Relaxed crystal structures

Na3ScBr6 (P21/c), relaxed in r2SCAN:
{"group": "P2_1/n", "cell": {"a": 7.03, "b": 7.573, "c": 10.521, "beta": 90.02}, "sites": [["Sc", "2a", 0, 0, 0], ["Na", "2d", 0, 0, 0.5], ["Na", "4e", 0.5378, 0.9056, 0.2485], ["Br", "4e", 0.1408, 0.0483, 0.2336], ["Br", "4e", 0.6924, 0.1762, 0.0681], ["Br", "4e", 0.1637, 0.3003, 0.9278]]}

Au3ScBr6 (P312), relaxed in r2SCAN:
{"group": "P312", "cell": {"a": 6.896, "c": 7.231}, "sites": [["Sc", "1a", 0, 0, 0], ["Au", "3k", 0.149, -0.149, 0.5], ["Br", "6l", 0.3284, 0.0041, 0.2019]]}

ScTa3N6 (R-3), relaxed in r2SCAN:
{"group": "R-3", "cell": {"a": 8.857, "c": 10.36}, "sites": [["Ta", "18f", 0.0363, 0.263, 0.2102], ["Sc", "3a", 0, 0, 0], ["Sc", "3b", 0, 0, 0.5], ["N", "18f", 0.0192, 0.2232, 0.3983], ["N", "18f", 0.03, 0.1903, 0.8633]]}

ScPa3N6 (R-3), relaxed in r2SCAN:
{"group": "R-3", "cell": {"a": 9.686, "c": 11.111}, "sites": [["Pa", "18f", 0.042, 0.2661, 0.204], ["Sc", "3a", 0, 0, 0], ["Sc", "3b", 0, 0, 0.5], ["N", "18f", 0.0353, 0.2219, 0.404], ["N", "18f", 0.0296, 0.1914, 0.875]]}

ScNb3O6 (Cm), relaxed in r2SCAN:
{"group": "Cm", "cell": {"a": 5.209, "b": 8.821, "c": 5.625, "beta": 108.42}, "sites": [["Sc", "2a", 0, 0, 0.5], ["Nb", "2a", 0.4566, 0, 0.0216], ["Nb", "4b", 0.0298, 0.155, 0.0203], ["O", "2a", 0.2671, 0, 0.2999], ["O", "2a", 0.7716, 0, 0.7924], ["O", "4b", 0.2549, 0.3435, 0.2362], ["O", "4b", 0.7455, 0.3383, 0.7693]]}

ScRh3O6 (C2/m), relaxed in r2SCAN:
{"group": "C2/m", "cell": {"a": 5.321, "b": 9.156, "c": 5.011, "beta": 110.63}, "sites": [["Sc", "2c", 0, 0, 0.5], ["Rh", "2b", 0, 0.5, 0], ["Rh", "4g", 0, 0.1686, 0], ["O", "4i", 0.2313, 0, 0.2188], ["O", "8j", 0.2464, 0.3378, 0.2247]]}

Lu3ScTe6 (C2/m), relaxed in r2SCAN:
{"group": "C2/m", "cell": {"a": 7.367, "b": 12.749, "c": 7.298, "beta": 109.7}, "sites": [["Sc", "2c", 0, 0, 0.5], ["Lu", "2b", 0, 0.5, 0], ["Lu", "4g", 0, 0.1661, 0], ["Te", "4i", 0.2478, 0, 0.2583], ["Te", "8j", 0.254, 0.3356, 0.2549]]}

Tm3ScTe6 (C2/m), relaxed in r2SCAN:
{"group": "C2/m", "cell": {"a": 7.401, "b": 12.813, "c": 7.307, "beta": 109.71}, "sites": [["Sc", "2c", 0, 0, 0.5], ["Tm", "2b", 0, 0.5, 0], ["Tm", "4g", 0, 0.1668, 0], ["Te", "4i", 0.2468, 0, 0.2582], ["Te", "8j", 0.2545, 0.3359, 0.2561]]}

Tm3ScTe6 (C2/m), relaxed in PBE0:
{"group": "C2/m", "cell": {"a": 7.39, "b": 12.792, "c": 7.29, "beta": 109.69}, "sites": [["Sc", "2c", 0, 0, 0.5], ["Tm", "2b", 0, 0.5, 0], ["Tm", "4g", 0, 0.1666, 0], ["Te", "4i", 0.247, 0, 0.2596], ["Te", "8j", 0.2548, 0.336, 0.2571]]}

Tm3ScTe6 (Fdd2), relaxed in r2SCAN:
{"group": "Fdd2", "cell": {"a": 12.099, "b": 8.578, "c": 25.465}, "sites": [["Sc", "8a", 0, 0, 0.0833], ["Tm", "8a", 0, 0, 0.9182], ["Tm", "8a", 0, 0, 0.2512], ["Tm", "8a", 0, 0, 0.7493], ["Te", "16b", 0.0002, 0.2473, 0.0034], ["Te", "16b", 0.0069, 0.2515, 0.3339], ["Te", "16b", 0.0004, 0.2541, 0.6666]]}
